Relaxed crystal structures

Zn2GaPN4 (I-4), relaxed in r2SCAN:
{"group": "I-4", "cell": {"a": 4.471, "c": 8.479}, "sites": [["Zn", "2a", 0, 0, 0], ["Zn", "2c", 0, 0.5, 0.25], ["Ga", "2b", 0, 0, 0.5], ["P", "2d", 0, 0.5, 0.75], ["N", "8g", 0.2047, 0.7216, 0.6363]]}

Cs2NaGaP2 (Ibam), relaxed in r2SCAN:
{"group": "Ibam", "cell": {"a": 6.762, "b": 16.148, "c": 6.482}, "sites": [["Cs", "8j", 0.2349, 0.1722, 0], ["Na", "4a", 0, 0, 0.25], ["Ga", "4b", 0.5, 0, 0.25], ["P", "8j", 0.1973, 0.4204, 0]]}
